Relaxed structures from a DFT study of Zr on Si's site at the I3 (T2) stacking fault on (0001) in Si (P63/mmc)

They can include metastable forms, forms that only their symmetry keeps from distorting, and reference structures, such as a clean host or a free molecule. Many lattices were held, and may come from another functional. Learned potentials proposed many of the starting structures, and made any amorphous part.

A periodic cell with the fault and a point defect at one site (239 Si and 1 Zr atoms), relaxed in r2SCAN:
240
Lattice="11.487 -6.632 0 0 13.264 0 0 0 31.6319" pbc="T T T"
Si 5.744 -3.314 0.025
Si 9.575 -3.318 0.026
Si 0.002 0.001 0.029
Si 3.829 0.001 0.027
Si 7.657 0 0.029
Si 1.916 3.315 0.027
Si 5.743 3.315 0.027
Si 9.571 3.314 0.026
Si 0.002 6.63 0.025
Si 3.829 6.63 0.029
Si 7.656 6.63 0.026
Si 1.915 9.95 0.025
Si 5.743 -3.312 2.396
Si 9.578 -3.318 2.396
Si 0.006 0.002 2.401
Si 3.83 0.003 2.397
Si 7.653 0.003 2.4
Si 1.918 3.314 2.397
Si 5.741 3.313 2.397
Si 9.569 3.314 2.396
Si 0.004 6.628 2.396
Si 3.83 6.625 2.4
Si 7.655 6.628 2.396
Si 1.916 9.952 2.395
Si 7.659 -4.422 3.187
Si 1.921 -1.102 3.205
Si 5.739 -1.102 3.205
Si 9.572 -1.105 3.188
Si 0.007 2.213 3.206
Si 3.83 2.21 3.206
Si 7.652 2.213 3.206
Si 1.916 5.519 3.205
Si 5.744 5.519 3.206
Si 9.575 5.527 3.188
Si 0.001 8.842 3.186
Si 3.83 8.84 3.188
Si 7.659 -4.422 5.553
Si 1.929 -1.095 5.58
Si 5.731 -1.095 5.58
Si 9.572 -1.105 5.554
Si 0.017 2.216 5.58
Si 3.83 2.21 5.577
Si 7.643 2.216 5.58
Si 1.918 5.509 5.58
Si 5.742 5.509 5.58
Si 9.575 5.527 5.554
Si 0.001 8.842 5.553
Si 3.83 8.841 5.554
Si 5.744 -3.316 6.349
Si 9.574 -3.316 6.35
Si 9.573 3.316 6.35
Si 0.001 6.63 6.349
Si 7.659 6.631 6.349
Si 1.916 9.948 6.349
Si 0 -0.001 6.358
Si 3.83 0.019 6.422
Si 7.66 -0.001 6.358
Si 1.933 3.305 6.422
Si 5.727 3.305 6.422
Si 3.83 6.632 6.358
Si 9.573 -3.315 8.714
Si 0.001 0 8.725
Si 7.658 0 8.725
Si 11.486 -0.002 8.714
Si 9.573 3.318 8.714
Si 3.83 6.63 8.725
Si 7.661 6.63 8.714
Si 1.917 9.946 8.713
Si 5.742 9.946 8.714
Si 3.83 0.083 8.813
Si 1.988 3.273 8.812
Si 5.672 3.273 8.813
Si 7.659 -4.422 9.51
Si 1.922 -1.109 9.507
Si 5.738 -1.109 9.507
Si 9.573 -1.106 9.514
Si 0.002 2.218 9.507
Si 7.658 2.218 9.507
Si 1.909 5.521 9.507
Si 5.751 5.522 9.507
Si 9.574 5.526 9.514
Si 0.001 8.842 9.51
Si 3.83 8.841 9.514
Si 3.83 2.21 9.896
Si 7.659 -4.422 11.876
Si 11.377 -4.444 11.865
Si 5.818 -1.192 11.864
Si 9.576 -1.107 11.882
Si 7.77 2.188 11.864
Si 9.569 5.524 11.882
Si 1.878 5.633 11.865
Si 5.781 5.634 11.864
Si 0.001 8.842 11.876
Si 3.83 8.845 11.882
Si 1.841 12.073 11.865
Si 3.83 -0.316 12.633
Si 1.641 3.473 12.635
Si 6.018 3.474 12.632
Si 9.522 -3.305 12.684
Si 7.668 -0.007 12.687
Si 11.452 0.04 12.684
Si 9.625 3.326 12.684
Si 3.829 6.642 12.687
Si 11.477 6.625 12.687
Si 7.694 6.671 12.684
Si 1.899 9.897 12.684
Si 5.761 9.896 12.684
Zr 3.831 2.211 12.815
Si 9.564 -3.318 15.033
Si 3.829 -0.048 15.001
Si 7.666 -0.005 15.031
Si 11.484 0.008 15.033
Si 1.873 3.34 15.002
Si 5.785 3.339 15.001
Si 9.581 3.314 15.033
Si 3.829 6.641 15.031
Si 7.662 6.639 15.033
Si 11.479 6.627 15.031
Si 1.909 9.94 15.032
Si 5.749 9.941 15.033
Si 9.573 -5.525 15.837
Si 7.655 -2.212 15.837
Si 11.465 -2.199 15.842
Si 1.917 1.106 15.785
Si 5.741 1.106 15.786
Si 9.572 1.107 15.836
Si 3.829 4.418 15.786
Si 7.679 4.433 15.841
Si 1.913 7.735 15.836
Si 5.746 7.735 15.836
Si 3.829 11.028 15.841
Si 0.003 11.052 15.836
Si 9.573 -5.525 18.207
Si 7.656 -2.211 18.207
Si 11.481 -2.207 18.211
Si 1.92 1.108 18.175
Si 5.738 1.108 18.175
Si 9.571 1.107 18.207
Si 3.829 4.414 18.175
Si 7.664 4.424 18.211
Si 1.913 7.735 18.207
Si 5.745 7.735 18.207
Si 3.829 11.046 18.21
Si 0.002 11.053 18.207
Si 9.569 -3.316 19.004
Si 0.006 0.003 18.989
Si 3.829 0.001 18.983
Si 7.652 0.003 18.989
Si 11.485 0.002 19.004
Si 1.916 3.315 18.983
Si 5.742 3.315 18.984
Si 9.576 3.316 19.004
Si 3.829 6.624 18.988
Si 7.66 6.634 19.004
Si 1.914 9.945 19.004
Si 5.745 9.945 19.004
Si 0.004 0.002 21.344
Si 3.828 0.002 21.339
Si 7.653 0.003 21.344
Si 1.916 3.314 21.339
Si 5.741 3.315 21.34
Si 3.829 6.626 21.343
Si 5.744 -3.317 21.354
Si 9.571 -3.316 21.354
Si 9.573 3.316 21.354
Si -0.001 6.632 21.354
Si 7.658 6.633 21.354
Si 1.914 9.947 21.353
Si 1.916 -1.104 22.142
Si 5.741 -1.104 22.142
Si 9.569 -1.104 22.143
Si 0.002 2.212 22.142
Si 3.829 2.21 22.14
Si 7.655 2.212 22.142
Si 1.914 5.524 22.142
Si 5.743 5.524 22.142
Si 9.576 5.528 22.143
Si 3.829 8.838 22.143
Si 7.658 -4.422 22.15
Si 0 8.842 22.15
Si 7.658 -4.422 24.52
Si 1.916 -1.105 24.515
Si 5.742 -1.105 24.515
Si 9.571 -1.105 24.515
Si 0.001 2.211 24.515
Si 3.829 2.211 24.513
Si 7.657 2.211 24.515
Si 1.915 5.525 24.515
Si 5.744 5.525 24.515
Si 9.574 5.528 24.515
Si 0 8.843 24.52
Si 3.829 8.84 24.515
Si 5.742 -3.316 25.316
Si 9.573 -3.315 25.316
Si 0.001 0 25.316
Si 3.829 0.001 25.316
Si 7.657 0 25.316
Si 1.915 3.315 25.316
Si 5.743 3.315 25.316
Si 9.572 3.316 25.316
Si -0.001 6.63 25.316
Si 3.829 6.63 25.316
Si 7.658 6.631 25.317
Si 1.915 9.948 25.316
Si 5.743 -3.316 27.687
Si 9.573 -3.316 27.687
Si 0 0 27.686
Si 3.829 0 27.686
Si 7.658 0 27.686
Si 1.915 3.315 27.686
Si 5.743 3.315 27.686
Si 9.572 3.316 27.687
Si 0 6.631 27.687
Si 3.829 6.632 27.686
Si 7.658 6.631 27.687
Si 1.915 9.948 27.687
Si 7.658 -4.422 28.487
Si 1.915 -1.105 28.487
Si 5.744 -1.105 28.486
Si 9.572 -1.105 28.488
Si 0.001 2.21 28.487
Si 3.829 2.211 28.487
Si 7.658 2.21 28.487
Si 1.915 5.526 28.486
Si 5.743 5.526 28.487
Si 9.573 5.527 28.489
Si 0 8.842 28.487
Si 3.829 8.842 28.488
Si 7.659 -4.422 30.858
Si 1.916 -1.104 30.857
Si 5.744 -1.104 30.857
Si 9.572 -1.105 30.86
Si 0.002 2.21 30.857
Si 3.83 2.21 30.857
Si 7.657 2.21 30.857
Si 1.916 5.525 30.857
Si 5.743 5.525 30.857
Si 9.574 5.527 30.86
Si 0.001 8.842 30.858
Si 3.83 8.842 30.86

A periodic cell with the fault and a point defect at one site (239 Si and 1 Zr atoms), relaxed in r2SCAN:
240
Lattice="11.487 -6.632 0 0 13.264 0 0 0 31.6319" pbc="T T T"
Si 9.57 -3.317 0.017
Si 3.828 -0.001 0.02
Si 7.658 -0.002 0.014
Si 11.484 -0.001 0.017
Si 1.913 3.314 0.02
Si 5.742 3.314 0.02
Si 9.572 3.315 0.017
Si 3.828 6.632 0.014
Si 7.658 6.631 0.017
Si 11.484 6.63 0.014
Si 1.913 9.945 0.017
Si 5.742 9.945 0.017
Si 9.569 -3.316 2.384
Si 3.828 -0.002 2.387
Si 7.66 -0.003 2.379
Si 11.484 0 2.384
Si 1.913 3.315 2.387
Si 5.743 3.315 2.387
Si 9.574 3.316 2.384
Si 3.828 6.635 2.379
Si 7.659 6.632 2.384
Si 11.482 6.629 2.379
Si 1.913 9.944 2.384
Si 5.743 9.944 2.384
Si 11.482 -4.426 3.175
Si 5.747 -1.109 3.175
Si 9.572 -1.107 3.186
Si 3.828 2.21 3.187
Si 7.661 2.206 3.175
Si 1.914 5.531 3.175
Si 5.742 5.531 3.175
Si 9.571 5.525 3.186
Si -0.001 8.842 3.185
Si 3.828 8.842 3.186
Si 7.657 8.842 3.185
Si 1.909 12.155 3.175
Si 11.474 -4.426 5.539
Si 5.751 -1.115 5.539
Si 7.669 2.206 5.539
Si 1.911 5.537 5.539
Si 5.746 5.537 5.539
Si 1.905 12.149 5.539
Si 9.57 -1.105 5.555
Si 3.828 2.21 5.556
Si 9.574 5.527 5.555
Si -0.001 8.841 5.553
Si 3.828 8.839 5.555
Si 7.657 8.842 5.553
Si 3.828 -0.024 6.315
Si 1.893 3.326 6.315
Si 5.762 3.326 6.315
Si 9.568 -3.316 6.353
Si 0.001 0 6.353
Si 7.654 0 6.353
Si 11.483 0.001 6.353
Si 9.574 3.316 6.353
Si 3.828 6.628 6.353
Si 7.659 6.633 6.353
Si 1.913 9.943 6.353
Si 5.743 9.944 6.353
Si 9.568 -3.317 8.723
Si 3.828 -0.038 8.675
Si 7.657 -0.001 8.726
Si 11.484 0.001 8.723
Si 1.881 3.333 8.675
Si 5.774 3.333 8.675
Si 9.574 3.315 8.722
Si 3.828 6.631 8.726
Si 7.658 6.633 8.722
Si 11.485 6.631 8.726
Si 1.912 9.944 8.722
Si 5.743 9.944 8.723
Si 3.828 2.209 9.294
Si 11.484 -4.419 9.521
Si 5.741 -1.11 9.521
Si 9.572 -1.107 9.525
Si 7.66 2.213 9.521
Si 11.486 2.209 9.527
Si 1.91 5.526 9.521
Si 5.747 5.526 9.521
Si 9.571 5.525 9.525
Si 3.828 8.842 9.525
Si 7.657 8.842 9.527
Si 1.915 12.154 9.521
Si 11.437 -4.425 11.894
Si 5.768 -1.149 11.894
Si 9.571 -1.107 11.896
Zr 3.826 2.211 11.875
Si 7.705 2.208 11.894
Si 11.486 2.209 11.896
Si 9.571 5.525 11.897
Si 1.89 5.569 11.894
Si 5.765 5.568 11.894
Si 3.828 8.841 11.896
Si 7.656 8.841 11.896
Si 1.888 12.116 11.894
Si 9.543 -3.312 12.696
Si 7.659 -0.003 12.696
Si 11.467 0.021 12.696
Si 9.599 3.32 12.696
Si 3.827 6.633 12.696
Si 11.483 6.629 12.696
Si 7.675 6.652 12.696
Si 1.904 9.92 12.696
Si 5.752 9.919 12.696
Si 3.828 -0.225 12.788
Si 1.718 3.427 12.789
Si 5.937 3.427 12.788
Si 7.661 -0.004 15.049
Si 3.828 6.635 15.049
Si 11.482 6.628 15.049
Si 9.571 -3.316 15.051
Si 3.828 -0.035 15.106
Si 11.485 -0.002 15.051
Si 1.884 3.332 15.107
Si 5.771 3.331 15.106
Si 9.571 3.316 15.051
Si 7.658 6.63 15.051
Si 1.914 9.946 15.051
Si 5.741 9.946 15.051
Si 9.57 -5.526 15.845
Si 7.656 -2.214 15.846
Si 1.907 1.1 15.847
Si 5.748 1.1 15.847
Si 9.573 1.106 15.845
Si 3.827 4.427 15.848
Si 1.911 7.736 15.846
Si 5.745 7.736 15.845
Si 0 11.05 15.845
Si 11.463 -2.199 15.888
Si 7.679 4.433 15.888
Si 3.828 11.026 15.888
Si 9.572 -5.526 18.219
Si 7.654 -2.212 18.219
Si 11.471 -2.204 18.249
Si 1.911 1.102 18.219
Si 5.744 1.102 18.219
Si 9.57 1.106 18.219
Si 3.828 4.422 18.219
Si 7.671 4.428 18.248
Si 1.912 7.733 18.219
Si 5.744 7.733 18.219
Si 3.828 11.035 18.248
Si 0.001 11.052 18.219
Si 9.563 -3.319 19.024
Si 3.828 -0.005 19.012
Si 7.658 -0.002 19.014
Si 11.483 0.007 19.024
Si 1.91 3.316 19.012
Si 5.745 3.316 19.012
Si 9.58 3.313 19.023
Si 3.828 6.631 19.014
Si 7.66 6.639 19.023
Si 11.485 6.63 19.013
Si 1.908 9.94 19.023
Si 5.748 9.94 19.024
Si 9.567 -3.32 21.371
Si 3.827 -0.001 21.362
Si 7.657 -0.002 21.363
Si 11.485 0.003 21.371
Si 1.913 3.314 21.362
Si 5.741 3.314 21.362
Si 9.575 3.312 21.37
Si 3.827 6.631 21.363
Si 7.657 6.635 21.37
Si 11.485 6.63 21.363
Si 1.909 9.944 21.37
Si 5.746 9.944 21.371
Si 5.742 -1.107 22.155
Si 9.571 -1.107 22.158
Si -0.001 2.209 22.156
Si 3.827 2.209 22.156
Si 7.656 2.209 22.155
Si 11.486 2.209 22.169
Si 1.913 5.525 22.156
Si 5.742 5.525 22.155
Si 9.571 5.525 22.158
Si 3.828 8.841 22.158
Si 7.657 8.841 22.169
Si 1.913 12.157 22.155
Si 5.742 -1.106 24.524
Si 9.571 -1.107 24.526
Si -0.001 2.209 24.525
Si 3.828 2.209 24.524
Si 7.656 2.209 24.524
Si 11.486 2.209 24.533
Si 1.914 5.525 24.524
Si 5.742 5.525 24.524
Si 9.572 5.525 24.526
Si 3.828 8.841 24.526
Si 7.657 8.841 24.533
Si 1.913 12.158 24.524
Si 9.572 -3.317 25.324
Si 3.828 -0.001 25.322
Si 7.656 -0.001 25.322
Si 1.913 3.314 25.322
Si 5.742 3.314 25.322
Si 9.57 3.315 25.324
Si -0.001 6.629 25.324
Si 3.828 6.63 25.322
Si 7.656 6.629 25.324
Si 1.914 9.947 25.324
Si 5.741 9.947 25.324
Si -0.001 13.263 25.322
Si 9.572 -3.318 27.689
Si 3.828 -0.001 27.689
Si 7.656 -0.001 27.689
Si 1.913 3.314 27.689
Si 5.742 3.314 27.688
Si 9.57 3.314 27.689
Si -0.001 6.63 27.689
Si 3.828 6.63 27.689
Si 7.656 6.63 27.689
Si 1.914 9.947 27.689
Si 5.742 9.947 27.689
Si -0.001 13.263 27.689
Si 1.914 -1.106 28.487
Si 5.742 -1.106 28.487
Si 9.572 -1.107 28.485
Si 0 2.209 28.487
Si 3.828 2.209 28.487
Si 7.656 2.21 28.487
Si 1.914 5.525 28.487
Si 5.742 5.525 28.487
Si 9.571 5.525 28.485
Si -0.001 8.841 28.485
Si 3.828 8.841 28.485
Si 7.657 8.841 28.485
Si 5.742 -1.107 30.853
Si 9.572 -1.107 30.85
Si -0.001 2.21 30.853
Si 3.828 2.209 30.854
Si 7.657 2.21 30.853
Si 1.913 5.525 30.853
Si 5.743 5.525 30.853
Si 9.571 5.525 30.85
Si -0.001 8.841 30.851
Si 3.828 8.842 30.85
Si 7.657 8.841 30.851
Si 1.914 12.157 30.853

A periodic cell with the fault and a point defect at one site (239 Si and 1 Zr atoms), relaxed in r2SCAN:
240
Lattice="11.487 -6.632 0 0 13.264 0 0 0 31.6319" pbc="T T T"
Si 5.749 -3.32 0.033
Si 9.567 -3.318 0.033
Si 7.669 -0.006 0.033
Si 9.578 3.314 0.033
Si -0.001 6.639 0.033
Si 3.829 6.645 0.033
Si 7.659 6.638 0.033
Si 11.476 6.626 0.033
Si 1.909 9.944 0.033
Si 3.829 -0.079 0.09
Si 1.846 3.356 0.089
Si 5.812 3.356 0.089
Zr 3.831 2.212 2.145
Si 9.524 -3.306 2.397
Si 3.829 -0.321 2.444
Si 7.667 -0.006 2.395
Si 11.454 0.039 2.397
Si 9.622 3.325 2.397
Si 1.636 3.476 2.442
Si 6.025 3.478 2.441
Si 3.828 6.643 2.395
Si 11.477 6.626 2.396
Si 7.691 6.67 2.397
Si 1.899 9.901 2.397
Si 5.761 9.9 2.397
Si 7.659 -4.421 3.212
Si 11.38 -4.447 3.228
Si 5.819 -1.187 3.228
Si 9.577 -1.107 3.205
Si 7.766 2.186 3.228
Si 9.567 5.524 3.205
Si 1.881 5.633 3.228
Si 5.776 5.633 3.228
Si 0.001 8.843 3.212
Si 3.83 8.848 3.205
Si 1.839 12.078 3.228
Si 3.829 2.211 5.159
Si 7.659 -4.422 5.577
Si 1.923 -1.108 5.583
Si 5.736 -1.108 5.583
Si 9.572 -1.105 5.572
Si 0.003 2.218 5.583
Si 7.656 2.219 5.583
Si 1.909 5.521 5.583
Si 5.75 5.521 5.583
Si 9.574 5.527 5.572
Si 0.001 8.843 5.577
Si 3.83 8.841 5.572
Si 3.829 0.093 6.269
Si 1.996 3.269 6.269
Si 5.663 3.269 6.269
Si 9.573 -3.314 6.374
Si 0.001 0 6.364
Si 7.658 0 6.363
Si 11.485 -0.002 6.374
Si 9.573 3.318 6.374
Si 3.829 6.631 6.363
Si 7.66 6.63 6.374
Si 1.917 9.946 6.374
Si 5.741 9.946 6.374
Si 5.743 -3.316 8.739
Si 9.574 -3.316 8.738
Si 3.829 0.021 8.661
Si 7.659 -0.001 8.73
Si 1.934 3.305 8.661
Si 5.725 3.304 8.662
Si 9.572 3.316 8.738
Si 0 6.63 8.738
Si 3.829 6.633 8.73
Si 7.658 6.63 8.738
Si 1.916 9.948 8.738
Si -0.001 13.263 8.73
Si 7.659 -4.422 9.535
Si 1.93 -1.094 9.506
Si 5.73 -1.094 9.506
Si 9.572 -1.105 9.533
Si 0.018 2.217 9.506
Si 3.829 2.21 9.511
Si 7.641 2.217 9.506
Si 1.918 5.508 9.506
Si 5.741 5.508 9.506
Si 9.574 5.527 9.533
Si 0.001 8.842 9.535
Si 3.83 8.841 9.533
Si 7.658 -4.422 11.903
Si 1.921 -1.102 11.882
Si 5.738 -1.102 11.882
Si 9.571 -1.105 11.901
Si 0.007 2.213 11.882
Si 3.829 2.21 11.883
Si 7.651 2.213 11.882
Si 1.915 5.519 11.882
Si 5.743 5.518 11.882
Si 9.575 5.527 11.901
Si 0 8.842 11.903
Si 3.829 8.84 11.901
Si 5.743 -3.312 12.688
Si 9.577 -3.318 12.688
Si 0.006 0.003 12.683
Si 3.829 0.003 12.688
Si 7.652 0.003 12.683
Si 1.918 3.314 12.687
Si 5.74 3.313 12.688
Si 9.568 3.314 12.688
Si 0.004 6.628 12.688
Si 3.829 6.625 12.683
Si 7.654 6.628 12.688
Si 1.916 9.952 12.688
Si 5.744 -3.313 15.041
Si 9.575 -3.318 15.041
Si 0.003 0.001 15.037
Si 3.829 0.001 15.04
Si 7.656 0.001 15.037
Si 1.916 3.315 15.04
Si 5.743 3.315 15.04
Si 9.57 3.315 15.041
Si 0.003 6.63 15.041
Si 3.83 6.629 15.037
Si 7.656 6.63 15.041
Si 1.915 9.951 15.041
Si 3.829 -2.209 15.837
Si 7.66 -2.21 15.834
Si 1.915 1.105 15.837
Si 5.743 1.105 15.837
Si 9.573 1.103 15.834
Si 0.002 4.42 15.837
Si 3.829 4.42 15.837
Si 7.656 4.42 15.837
Si 11.486 4.422 15.834
Si 1.916 7.738 15.834
Si 5.742 7.738 15.834
Si 9.573 7.735 15.834
Si 3.829 -2.209 18.211
Si 7.659 -2.21 18.209
Si 1.915 1.105 18.21
Si 5.744 1.105 18.211
Si 9.573 1.104 18.209
Si 0.001 4.421 18.21
Si 3.829 4.421 18.21
Si 7.657 4.42 18.211
Si 1.916 7.738 18.209
Si 5.743 7.738 18.209
Si 9.573 7.736 18.209
Si -0.001 11.054 18.209
Si 5.744 -3.315 19.005
Si 9.574 -3.317 19.005
Si 0.001 0 19.007
Si 3.829 0.001 19.007
Si 7.658 0 19.007
Si 1.916 3.315 19.007
Si 5.743 3.315 19.007
Si 9.572 3.315 19.005
Si 0.002 6.632 19.005
Si 3.829 6.632 19.007
Si 7.657 6.632 19.005
Si 1.914 9.949 19.005
Si 5.743 -3.315 21.358
Si 9.574 -3.317 21.358
Si 0.001 0.001 21.36
Si 3.829 0.001 21.359
Si 7.656 0.001 21.36
Si 1.915 3.315 21.359
Si 5.742 3.315 21.359
Si 9.571 3.315 21.358
Si 0.001 6.631 21.358
Si 3.829 6.631 21.36
Si 7.656 6.631 21.358
Si 1.914 9.95 21.358
Si 7.658 -4.421 22.152
Si 1.916 -1.104 22.157
Si 5.742 -1.104 22.157
Si 9.572 -1.105 22.151
Si 0.002 2.212 22.157
Si 3.829 2.211 22.158
Si 7.656 2.212 22.157
Si 1.915 5.525 22.157
Si 5.743 5.525 22.157
Si 9.572 5.527 22.151
Si 0 8.843 22.152
Si 3.829 8.843 22.151
Si 7.658 -4.421 24.523
Si 1.917 -1.102 24.531
Si 5.741 -1.102 24.531
Si 9.574 -1.106 24.522
Si 0.004 2.212 24.531
Si 3.829 2.211 24.532
Si 7.654 2.212 24.531
Si 1.916 5.523 24.531
Si 5.742 5.523 24.531
Si 9.572 5.526 24.522
Si 0 8.843 24.523
Si 3.829 8.844 24.522
Si 5.743 -3.315 25.322
Si 9.573 -3.316 25.322
Si 3.829 0.007 25.343
Si 7.66 -0.001 25.324
Si 1.92 3.313 25.343
Si 5.738 3.313 25.343
Si 9.572 3.316 25.322
Si 0.001 6.632 25.322
Si 3.829 6.634 25.324
Si 7.657 6.632 25.322
Si 11.485 6.631 25.324
Si 1.914 9.949 25.322
Si 11.486 -6.632 27.692
Si 5.743 -3.317 27.69
Si 9.572 -3.315 27.69
Si 3.829 0.001 27.721
Si 7.659 0 27.692
Si 11.486 0.001 27.69
Si 1.915 3.316 27.721
Si 5.744 3.316 27.722
Si 9.573 3.317 27.69
Si 3.829 6.633 27.692
Si 7.659 6.633 27.69
Si 1.915 9.947 27.69
Si 7.658 -4.421 28.488
Si 11.481 -4.424 28.498
Si 5.749 -1.108 28.498
Si 9.573 -1.105 28.492
Si 3.829 2.211 28.55
Si 7.664 2.208 28.498
Si 1.915 5.534 28.498
Si 5.744 5.534 28.498
Si 9.572 5.526 28.492
Si 0 8.843 28.488
Si 3.829 8.844 28.492
Si 1.909 12.156 28.498
Si 7.658 -4.421 30.854
Si 11.479 -4.432 30.865
Si 5.758 -1.107 30.865
Si 9.581 -1.11 30.86
Si 7.667 2.2 30.865
Si 1.92 5.54 30.865
Si 5.739 5.54 30.865
Si 9.565 5.522 30.86
Si 0 8.843 30.854
Si 3.829 8.852 30.86
Si 1.901 12.157 30.865
Si 3.829 2.211 30.959
